Relaxed structures from a DFT study of interstitial Na at the coherent twin boundary on (111) in GaAs (F-43m); a rotation twin

They can include metastable forms, forms that only their symmetry keeps from distorting, and reference structures, such as a clean host or a free molecule. Many lattices were held, and may come from another functional. Learned potentials proposed many of the starting structures, and made any amorphous part.

A periodic cell with the fault and a point defect at one site (120 As, 120 Ga and 1 Na atoms, charge +1), relaxed in r2SCAN:
241
Lattice="12.0318 -6.9465 0 0 13.8931 0 0 0 32.7749" pbc="T T T"
As 10.03 -3.48 2.433
As 4.014 -0.007 2.433
As 8.025 -0.007 2.43
As 2.009 3.466 2.437
As 6.02 3.467 2.433
As 10.03 3.467 2.421
As 0.003 6.94 2.433
As 4.015 6.94 2.434
As 8.025 6.94 2.43
As 2.008 10.413 2.43
As 6.019 10.413 2.423
As 0.004 13.886 2.433
Ga 6.02 -1.168 3.237
Ga 10.029 -1.164 3.243
Ga 0.002 2.308 3.244
Ga 4.016 2.308 3.245
Ga 8.028 2.31 3.237
Ga 2.009 5.783 3.245
Ga 6.021 5.783 3.243
Ga 10.03 5.779 3.236
Ga 0.001 9.258 3.237
Ga 4.016 9.258 3.237
Ga 8.021 9.257 3.236
Ga 2.009 12.727 3.242
As 6.02 -1.174 5.695
As 10.025 -1.163 5.702
As 0.001 2.308 5.707
As 4.014 2.308 5.707
As 8.032 2.311 5.695
As 12.027 2.314 5.695
As 2.008 5.783 5.707
As 6.022 5.783 5.703
As 10.027 5.772 5.694
As 4.02 9.261 5.695
As 8.014 9.258 5.694
As 2.008 12.723 5.702
Ga 8.025 -2.325 6.525
Ga 12.028 -2.319 6.515
Ga 2.008 1.143 6.513
Ga 6.03 1.144 6.486
Ga 10.032 1.151 6.525
Ga 4.019 4.627 6.516
Ga 8.023 4.622 6.525
Ga 2.008 8.111 6.486
Ga 6.016 8.097 6.525
Ga 10.017 8.09 6.484
Ga 0.002 11.572 6.524
Ga 4.014 11.572 6.525
As 4.015 -2.312 9
As 8.028 -2.332 8.999
As 12.014 -2.315 8.992
As 2.004 1.13 8.99
As 6.113 1.094 8.962
As 10.038 1.149 9
As 4.026 4.632 8.993
As 8.014 4.614 9
As 12.027 4.634 8.999
As 9.925 8.038 8.96
As 6.004 8.095 8.999
As 2.005 8.208 8.963
Ga 11.874 -4.731 9.767
Ga 6.027 -1.198 9.841
Ga 10.015 -1.159 9.838
Ga 4.163 2.219 9.77
Ga 8.054 2.315 9.842
Ga 12.009 2.333 9.842
Ga 10.015 5.747 9.842
Ga 6.026 5.787 9.837
Ga 2.004 5.955 9.77
Ga 4.032 9.281 9.841
Ga 7.986 9.261 9.842
Ga 2.005 12.715 9.837
Na 1.994 3.455 10.647
As 12.01 -4.649 12.3
As 6.02 -1.166 12.29
As 10.024 -1.161 12.289
As 4.03 2.299 12.301
As 8.025 2.309 12.291
As 2.005 5.803 12.3
As 6.018 5.785 12.288
As 10.022 5.78 12.291
As 0 9.262 12.291
As 4.011 9.262 12.29
As 8.016 9.255 12.291
As 2.005 12.728 12.288
Ga 10.01 -3.471 13.118
Ga 4.012 -0.023 13.119
Ga 8.02 -0.005 13.116
Ga 12.019 0.004 13.117
Ga 6.03 3.476 13.118
Ga 10.026 3.468 13.118
Ga 8.021 6.942 13.115
Ga 12.029 6.923 13.119
Ga 4.024 6.95 13.117
Ga 2.005 10.415 13.115
Ga 6.015 10.415 13.117
Ga 2.004 3.466 13.293
As 10.019 -3.478 15.568
As 4.013 -0.008 15.569
As 8.02 -0.003 15.566
As 12.029 0.002 15.568
As 6.019 3.469 15.568
As 10.025 3.47 15.568
As 4.011 6.949 15.567
As 8.02 6.943 15.565
As 12.027 6.939 15.569
As 2.004 10.416 15.565
As 6.015 10.417 15.567
As 2.004 3.47 15.684
Ga 8.015 -2.316 16.391
Ga 11.998 -2.3 16.412
Ga 2.004 1.118 16.413
Ga 6.016 1.154 16.391
Ga 10.021 1.157 16.391
Ga 4.04 4.647 16.412
Ga 8.023 4.63 16.391
Ga 12.03 4.623 16.391
Ga 2.004 8.103 16.391
Ga 6.018 8.104 16.39
Ga 10.023 8.099 16.391
Ga 4.009 11.569 16.391
As 8.018 -2.317 18.841
As 6.015 1.156 18.84
As 10.024 1.156 18.841
As 8.021 4.63 18.841
As 12.03 4.628 18.841
As 2.004 8.104 18.84
As 6.015 8.103 18.84
As 10.024 8.102 18.84
As 4.009 11.575 18.841
As 12.024 -2.313 18.856
As 2.004 1.149 18.857
As 4.015 4.633 18.856
Ga 12.026 -4.635 19.662
Ga 6.013 -1.16 19.659
Ga 10.017 -1.156 19.667
Ga 4.012 2.312 19.662
Ga 8.019 2.315 19.66
Ga 12.029 2.313 19.659
Ga 2.004 5.791 19.662
Ga 6.021 5.791 19.667
Ga 10.026 5.786 19.66
Ga 4.01 9.26 19.66
Ga 8.019 9.261 19.66
Ga 2.003 12.725 19.668
As 12.03 -4.632 22.111
As 6.014 -1.159 22.108
As 10.023 -1.157 22.114
As 4.01 2.314 22.111
As 8.02 2.315 22.109
As 12.03 2.314 22.109
As 2.004 5.788 22.111
As 6.017 5.789 22.114
As 10.025 5.788 22.109
As 4.009 9.261 22.109
As 8.02 9.261 22.109
As 2.004 12.732 22.114
Ga 10.024 -3.474 22.932
Ga 4.009 -0.002 22.932
Ga 8.017 0 22.934
Ga 12.03 0 22.933
Ga 2.004 3.472 22.932
Ga 6.015 3.473 22.933
Ga 10.025 3.472 22.931
Ga 4.009 6.946 22.932
Ga 8.021 6.947 22.934
Ga 12.029 6.945 22.933
Ga 2.004 10.416 22.934
Ga 6.014 10.419 22.932
As 10.026 -3.475 25.398
As 4.011 -0.001 25.397
As 8.02 -0.001 25.398
As 2.005 3.472 25.397
As 6.016 3.472 25.398
As 10.026 3.472 25.397
As 0 6.945 25.398
As 4.01 6.945 25.398
As 8.021 6.946 25.399
As 2.005 10.418 25.399
As 6.015 10.418 25.397
As -0.001 13.892 25.398
Ga 8.021 -4.632 26.215
Ga 2.005 -1.159 26.213
Ga 6.016 -1.159 26.215
Ga 10.027 -1.159 26.214
Ga 0 2.314 26.215
Ga 4.011 2.314 26.215
Ga 8.021 2.315 26.215
Ga 2.005 5.788 26.215
Ga 6.016 5.787 26.214
Ga 10.027 5.787 26.215
Ga 0 9.261 26.215
Ga 4.011 9.261 26.215
As 6.017 -1.161 28.667
As 10.028 -1.162 28.666
As 0.001 2.312 28.667
As 4.011 2.312 28.667
As 8.022 2.312 28.667
As 2.006 5.785 28.667
As 6.016 5.785 28.666
As 10.027 5.785 28.667
As 0.001 9.259 28.667
As 4.011 9.259 28.668
As 8.022 9.259 28.667
As 2.006 12.733 28.666
Ga 8.023 -2.319 29.479
Ga 2.006 1.155 29.481
Ga 6.017 1.155 29.48
Ga 10.028 1.154 29.479
Ga 0.001 4.628 29.481
Ga 4.011 4.628 29.481
Ga 8.021 4.628 29.479
Ga 2.006 8.101 29.48
Ga 6.017 8.1 29.479
Ga 10.028 8.101 29.48
Ga 0.002 11.575 29.479
Ga 4.011 11.575 29.479
As 8.025 -2.321 31.935
As 2.008 1.153 31.938
As 6.018 1.152 31.937
As 10.03 1.151 31.935
As 0.003 4.625 31.938
As 4.013 4.625 31.937
As 8.022 4.626 31.935
As 2.008 8.099 31.937
As 6.018 8.098 31.935
As 10.029 8.099 31.937
As 0.003 11.574 31.935
As 4.012 11.573 31.935
Ga 10.03 -3.479 32.749
Ga 4.013 -0.005 32.749
Ga 8.024 -0.005 32.747
Ga 6.018 3.468 32.749
Ga 10.029 3.468 32.74
Ga 0.003 6.941 32.749
Ga 4.013 6.941 32.75
Ga 8.024 6.941 32.747
Ga 2.008 10.415 32.747
Ga 6.018 10.415 32.741
Ga 0.003 13.889 32.749
Ga 2.008 3.468 32.752

A periodic cell with the fault and a point defect at one site (120 As, 120 Ga and 1 Na atoms, charge +1), relaxed in r2SCAN:
241
Lattice="12.0318 -6.9465 0 0 13.8931 0 0 0 32.7749" pbc="T T T"
As 6.017 -3.471 2.428
As 10.027 -3.472 2.429
As 0 0.001 2.429
As 4.011 0.001 2.429
As 8.022 0.001 2.427
As 2.006 3.475 2.429
As 6.016 3.475 2.429
As 10.026 3.475 2.427
As 0.001 6.948 2.428
As 4.01 6.948 2.428
As 8.022 6.947 2.427
As 2.006 10.422 2.429
Ga 8.022 -4.631 3.238
Ga 2.006 -1.156 3.24
Ga 6.017 -1.156 3.24
Ga 10.028 -1.156 3.238
Ga 0.001 2.317 3.24
Ga 4.011 2.317 3.24
Ga 8.022 2.316 3.238
Ga 2.006 5.791 3.24
Ga 6.016 5.791 3.238
Ga 10.027 5.79 3.24
Ga 0 9.264 3.238
Ga 4.012 9.264 3.238
As 2.006 -1.157 5.697
As 6.018 -1.158 5.698
As 10.029 -1.156 5.694
As 0 2.316 5.697
As 4.011 2.316 5.698
As 8.022 2.314 5.694
As 12.03 2.317 5.694
As 2.006 5.792 5.698
As 6.014 5.791 5.694
As 10.025 5.788 5.698
As 4.013 9.264 5.694
As 8.022 9.26 5.694
Ga 10.027 -5.788 6.511
Ga 4.012 -2.315 6.512
Ga 8.027 -2.318 6.507
Ga 2.006 1.158 6.513
Ga 6.017 1.158 6.512
Ga 10.027 1.158 6.515
Ga 0.001 4.633 6.512
Ga 4.012 4.632 6.512
Ga 8.017 4.629 6.507
Ga 2.006 8.111 6.507
Ga 6.017 8.105 6.515
Ga 0 11.578 6.512
As 8.033 -2.324 8.98
As 12.029 -2.315 8.987
As 2.004 1.156 8.989
As 6.018 1.158 8.987
As 10.026 1.157 8.989
As 4.012 4.631 8.987
As 8.007 4.622 8.979
As 12.03 4.627 8.987
As 2.005 8.118 8.979
As 6.015 8.103 8.989
As 10.023 8.104 8.986
As 4.01 11.574 8.987
Ga 12.029 -4.632 9.795
Ga 6.026 -1.165 9.769
Ga 10.027 -1.156 9.808
Ga 4.01 2.314 9.796
Ga 8.022 2.311 9.808
Ga 12.027 2.313 9.808
Ga 2.004 5.8 9.769
Ga 6.013 5.79 9.808
Ga 10.014 5.781 9.767
Ga 4.013 9.26 9.808
Ga 8.018 9.258 9.808
Ga 2.004 12.732 9.795
As 6.11 -1.215 12.229
As 9.926 5.73 12.228
As 2.004 5.898 12.229
As 12.012 -4.623 12.257
As 10.036 -1.16 12.267
As 4.023 2.322 12.258
As 8.011 2.305 12.267
As 12.026 2.324 12.267
As 6.003 5.785 12.267
As 4.013 9.271 12.267
As 8.027 9.252 12.267
As 2.002 12.714 12.257
Ga 4.158 -0.09 13.033
Ga 2.002 3.646 13.033
Ga 11.875 6.856 13.033
Ga 10.013 -3.468 13.102
Ga 8.052 0.005 13.106
Ga 12.008 0.024 13.106
Ga 10.013 3.438 13.106
Ga 6.022 3.477 13.103
Ga 4.031 6.97 13.106
Ga 7.985 6.951 13.106
Ga 2.003 10.405 13.102
Ga 6.025 10.385 13.106
Na 1.998 1.153 13.918
As 10.024 -3.473 15.554
As 4.029 -0.013 15.568
As 8.025 -0.003 15.556
As 2.005 3.494 15.568
As 6.017 3.473 15.555
As 10.022 3.469 15.557
As -0.001 6.95 15.557
As 8.016 6.944 15.556
As 12.011 6.934 15.568
As 4.011 6.95 15.556
As 2.005 10.416 15.554
As 6.02 10.416 15.557
Ga 8.02 -2.316 16.382
Ga 12.017 -2.307 16.385
Ga 6.031 1.164 16.385
Ga 10.026 1.156 16.385
Ga 4.024 4.64 16.385
Ga 8.021 4.63 16.382
Ga 12.03 4.613 16.385
Ga 2.005 8.103 16.382
Ga 6.015 8.103 16.385
Ga 10.01 8.11 16.385
Ga 4.011 11.559 16.385
Ga 2.005 1.156 16.564
As 8.022 -2.315 18.833
As 6.022 1.157 18.835
As 10.027 1.158 18.835
As -0.001 4.637 18.836
As 4.013 4.637 18.835
As 8.022 4.632 18.832
As 12.029 4.627 18.835
As 2.006 8.104 18.832
As 6.017 8.104 18.835
As 10.021 8.103 18.835
As 4.015 11.573 18.836
As 2.006 1.158 18.953
Ga 8.017 -4.628 19.658
Ga 12 -4.613 19.68
Ga 6.019 -1.159 19.658
Ga 10.023 -1.155 19.658
Ga 4.043 2.334 19.68
Ga 8.025 2.318 19.658
Ga 2.006 5.792 19.658
Ga 6.02 5.791 19.658
Ga 10.025 5.788 19.658
Ga 0 9.257 19.657
Ga 4.011 9.258 19.658
Ga 2.006 12.698 19.68
As 8.021 -4.629 22.106
As 12.026 -4.626 22.121
As 6.018 -1.158 22.106
As 10.027 -1.156 22.106
As 4.018 2.32 22.122
As 8.023 2.317 22.106
As 2.006 5.791 22.106
As 6.018 5.79 22.106
As 10.026 5.789 22.106
As 0.001 9.262 22.106
As 4.012 9.262 22.106
As 2.006 12.729 22.121
Ga 6.016 -3.473 22.931
Ga 10.02 -3.468 22.939
Ga 4.015 -0.001 22.933
Ga 8.022 0.002 22.931
Ga 2.006 3.478 22.933
Ga 6.023 3.478 22.94
Ga 10.028 3.473 22.931
Ga 0 6.947 22.931
Ga 4.013 6.947 22.931
Ga 8.021 6.949 22.931
Ga 12.029 6.946 22.934
Ga 2.006 10.412 22.939
As 6.017 -3.472 25.395
As 10.026 -3.471 25.4
As 0.001 0.001 25.397
As 4.012 0.001 25.396
As 8.022 0.002 25.395
As 2.007 3.475 25.396
As 6.02 3.476 25.401
As 10.028 3.474 25.395
As 0.001 6.947 25.395
As 4.012 6.947 25.395
As 8.023 6.948 25.395
As 2.007 10.418 25.4
Ga 8.021 -4.63 26.216
Ga 2.007 -1.157 26.214
Ga 6.018 -1.157 26.215
Ga 10.028 -1.155 26.216
Ga 0.001 2.317 26.215
Ga 4.013 2.317 26.215
Ga 8.025 2.317 26.216
Ga 2.007 5.791 26.215
Ga 6.018 5.792 26.216
Ga 10.028 5.79 26.214
Ga 0.001 9.262 26.216
Ga 4.013 9.262 26.216
As 8.022 -4.63 28.666
As 2.006 -1.157 28.665
As 6.017 -1.157 28.665
As 10.027 -1.156 28.666
As 0.001 2.317 28.665
As 4.011 2.316 28.665
As 8.023 2.316 28.666
As 2.006 5.79 28.665
As 6.017 5.791 28.666
As 10.027 5.79 28.665
As 0 9.263 28.666
As 4.012 9.263 28.666
Ga 10.028 -5.788 29.48
Ga 4.012 -2.314 29.48
Ga 8.022 -2.314 29.48
Ga 2.006 1.159 29.48
Ga 6.017 1.159 29.479
Ga 10.028 1.159 29.482
Ga 0.001 4.633 29.479
Ga 4.012 4.632 29.48
Ga 8.022 4.632 29.48
Ga 2.006 8.106 29.48
Ga 6.017 8.106 29.481
Ga 0.001 11.579 29.479
As 10.027 -5.787 31.934
As 4.011 -2.314 31.934
As 8.022 -2.314 31.934
As 2.006 1.159 31.935
As 6.016 1.159 31.934
As 10.027 1.159 31.935
As 0.001 4.632 31.934
As 4.011 4.632 31.934
As 8.021 4.632 31.934
As 2.006 8.106 31.934
As 6.017 8.106 31.935
As 0.001 11.579 31.934
Ga 6.017 -3.471 32.747
Ga 10.028 -3.472 32.747
Ga 0.001 0.002 32.747
Ga 4.012 0.002 32.748
Ga 8.022 0.001 32.747
Ga 2.006 3.475 32.748
Ga 6.017 3.475 32.747
Ga 10.027 3.475 32.747
Ga 0.002 6.948 32.747
Ga 4.011 6.948 32.747
Ga 8.022 6.948 32.747
Ga 2.006 10.422 32.747
